Relaxed surfaces of BAl3C (P63/mmc)

Miller indices refer to the conventional cell with roughly a = 3.5 Å, c = 11.5 Å. A slab's termination, or an adsorbate's site, needn't be the most stable one. Unless it was free, the lattice is the bulk crystal's, which may come from another functional.

A (0001) slab (6 Al, 2 B and 2 C atoms), relaxed in r2SCAN with the first 4 atoms held:
10
Lattice="3.4862 0 0 -1.7431 3.0192 0 0 0 23.3947" pbc="T T F"
Al 0 0 10.698
C 0 2.013 10.698
Al 0 2.013 12.697
B 0 0 13.566
Al 1.743 1.006 6.98
B 0 0 7.744
Al 0 2.013 8.7
Al 1.743 1.006 14.588
C 1.743 1.006 16.55
Al 0 0 16.705

A (10-10) slab (24 Al, 8 B and 8 C atoms), relaxed in r2SCAN with the first 14 atoms held:
40
Lattice="3.4862 0 0 0 11.4741 0 0 0 24.9903" pbc="T T F"
B 0 0 10.986
Al 0 2.869 10.986
B 0 5.737 10.986
Al 0 8.606 10.986
Al 1.743 0.869 11.992
C 1.743 2.869 11.992
Al 1.743 4.868 11.992
Al 0 6.606 12.998
C 0 8.606 12.998
Al 0 10.605 12.998
B 1.743 0 14.005
Al 1.743 2.869 14.005
B 1.743 5.737 14.005
Al 1.743 8.606 14.005
Al 0 6.663 7.069
C 0 8.606 7.106
Al 0 10.548 7.069
B 1.743 0.1 7.872
B 1.743 5.637 7.872
Al 1.743 8.606 8
Al 1.743 2.869 8.123
Al 0 0.874 8.922
Al 0 4.863 8.922
C 0 2.869 9
Al 1.743 6.603 9.972
C 1.743 8.606 10.017
Al 1.743 10.608 9.972
Al 0 0.866 15.018
C 0 2.869 14.973
Al 0 4.871 15.018
C 1.743 8.606 15.99
Al 1.743 6.611 16.068
Al 1.743 10.6 16.068
Al 0 8.606 16.867
Al 0 2.869 16.99
B 0 5.837 17.119
B 0 11.374 17.119
Al 1.743 0.926 17.922
C 1.743 2.869 17.884
Al 1.743 4.811 17.922

A (10-11) slab (48 Al, 16 B and 16 C atoms), relaxed in r2SCAN with the first 30 atoms held:
80
Lattice="6.9725 0 0 1.7431 11.8647 0 0 0 25.5991" pbc="T T F"
C 3.486 7.81 11.096
C 6.972 7.81 11.096
Al 1.743 11.681 11.074
Al 5.229 11.681 11.074
B 1.743 4.78 11.34
B 5.229 4.78 11.34
C 3.486 1.75 11.583
C 6.972 1.75 11.583
Al 3.486 9.744 11.605
Al 6.972 9.744 11.605
Al 3.486 3.683 12.092
Al 6.972 3.683 12.092
Al 1.743 7.554 12.07
Al 5.229 7.554 12.07
B 1.743 10.328 12.8
B 5.229 10.328 12.8
Al 3.486 1.238 13.53
Al 6.972 1.238 13.53
Al 1.743 5.108 13.507
Al 5.229 5.108 13.507
C 1.743 7.042 14.016
C 5.229 7.042 14.016
Al 3.486 10.913 13.994
Al 6.972 10.913 13.994
B 3.486 4.012 14.259
B 6.972 4.012 14.259
C 1.743 0.981 14.503
C 5.229 0.981 14.503
Al 1.743 8.975 14.525
Al 5.229 8.975 14.525
B 6.966 0.327 7.224
Al 1.825 6.698 7.765
Al 5.138 6.679 7.781
Al 6.977 2.35 7.874
Al 5.021 0.589 8.017
Al 1.93 0.531 8.074
Al 3.483 3.217 8.059
B 3.478 5.372 8.296
C 1.744 8.535 8.28
C 5.209 8.512 8.311
B 6.97 5.729 8.424
Al 1.674 10.471 8.5
C 1.781 2.529 8.695
C 5.193 2.549 8.679
Al 5.305 10.37 8.743
Al 1.574 4.496 9.148
Al 6.98 8.102 9.096
Al 5.396 4.486 9.162
Al 3.458 8.516 9.208
B 3.501 11.051 9.841
B 6.969 11.208 9.874
Al 3.491 5.882 10.535
Al 5.221 1.879 10.584
Al 1.751 2.019 10.639
Al 6.967 5.915 10.662
Al 5.235 2.877 14.938
Al 3.478 6.773 14.96
Al 6.981 6.913 15.015
Al 1.739 2.91 15.065
B 6.976 9.448 15.725
B 3.472 9.606 15.758
Al 1.771 0.276 16.391
Al 6.806 4.306 16.438
Al 5.222 0.689 16.503
Al 3.656 4.296 16.451
C 7.009 6.242 16.92
C 3.449 6.263 16.904
Al 1.668 10.286 16.856
Al 5.298 10.185 17.099
B 5.232 3.063 17.175
C 3.486 0.257 17.319
C 6.993 0.279 17.289
B 1.751 3.42 17.303
Al 1.746 5.574 17.54
Al 3.3 8.26 17.525
Al 7.181 8.203 17.582
Al 5.225 6.442 17.726
Al 3.404 2.094 17.834
Al 7.064 2.113 17.818
B 5.235 8.465 18.375

A (20-21) slab (42 Al, 14 B and 14 C atoms), relaxed in r2SCAN with the first 25 atoms held:
70
Lattice="3.4862 0 0 1.7431 23.146 0 0 0 24.6689" pbc="T T F"
Al 3.486 2.056 10.464
Al 1.743 9.858 10.475
B 3.486 4.9 10.838
Al 3.486 7.744 11.212
Al 3.486 23.089 11.201
C 1.743 1.925 11.461
Al 1.743 17.27 11.45
B 3.486 10.588 11.586
Al 1.743 3.907 11.722
C 1.743 19.252 11.711
Al 3.486 13.432 11.96
Al 1.743 21.234 11.972
B 3.486 16.277 12.334
Al 1.743 11.319 12.697
Al 3.486 19.121 12.709
Al 3.486 5.5 12.947
C 1.743 13.301 12.958
B 3.486 21.965 13.083
C 3.486 7.482 13.208
Al 1.743 15.284 13.219
Al 1.743 1.663 13.457
Al 3.486 9.464 13.468
B 1.743 4.507 13.831
Al 1.743 7.351 14.205
Al 1.743 22.695 14.194
Al 3.487 6.348 7.084
B 1.744 0.049 7.2
C 3.487 8.254 7.364
Al 1.743 2.238 7.618
Al 3.487 10.166 7.589
B 1.744 5.279 7.774
Al 3.487 0.336 8.198
Al 1.744 8.144 8.256
C 3.487 2.326 8.539
B 1.743 11.022 8.538
Al 3.487 4.289 8.64
Al 3.487 17.706 8.598
Al 3.487 21.57 8.739
C 3.488 19.605 8.831
Al 1.743 14.042 9.164
B 1.743 16.496 9.233
Al 3.486 11.765 9.601
Al 1.744 19.712 9.731
Al 1.744 5.892 9.934
C 3.486 13.719 9.996
B 1.743 22.293 10.054
Al 3.486 15.701 10.213
C 1.744 7.868 10.275
C 3.486 1.55 14.418
Al 3.486 16.837 14.414
B 1.743 10.222 14.632
Al 3.486 3.486 14.69
C 3.486 18.842 14.736
Al 1.743 12.92 14.927
Al 3.486 20.82 15.102
B 1.743 16.058 15.447
Al 1.743 18.383 15.509
Al 3.486 10.996 15.781
C 3.486 12.956 15.836
Al 1.743 5.051 15.88
Al 3.486 14.861 16.081
C 1.743 7.09 16.249
B 1.743 21.68 16.163
Al 3.486 1.106 16.397
Al 1.743 9.089 16.488
B 3.486 4.315 16.939
Al 3.486 6.54 16.995
Al 3.486 22.412 17.156
C 1.742 1.213 17.315
Al 1.743 3.103 17.558
